Relaxed surfaces of BaBeO2 (Cmce)

Miller indices refer to the conventional cell with roughly a = 5.4 Å, b = 11.2 Å, c = 7.3 Å. A slab's termination, or an adsorbate's site, needn't be the most stable one. Unless it was free, the lattice is the bulk crystal's, which may come from another functional.

A (010) slab (8 Ba, 8 Be and 16 O atoms), relaxed in r2SCAN:
32
Lattice="5.4206 0 0 0 7.2367 0 0 0 25.3985" pbc="T T F"
Be 2.71 4.649 8.178
Be 0 6.206 8.178
O 1.355 5.427 8.276
O 4.065 5.427 8.276
O 0 0.473 8.545
O 2.71 3.146 8.545
Ba 2.71 0.492 8.849
Ba 0 3.126 8.849
Ba 2.71 4.061 11.102
Ba 0 6.794 11.102
O 0 4.145 11.519
O 2.71 6.71 11.519
O 1.355 1.809 11.825
O 4.065 1.809 11.825
Be 2.71 0.983 12.188
Be 0 2.635 12.188
Be 0 4.601 13.211
Be 2.71 6.254 13.211
O 1.355 5.427 13.574
O 4.065 5.427 13.574
O 2.71 0.526 13.88
O 0 3.092 13.88
Ba 0 0.442 14.296
Ba 2.71 3.176 14.296
Ba 0 4.11 16.55
Ba 2.71 6.745 16.55
O 2.71 4.091 16.853
O 0 6.764 16.853
O 1.355 1.809 17.123
O 4.065 1.809 17.123
Be 0 1.031 17.22
Be 2.71 2.587 17.22
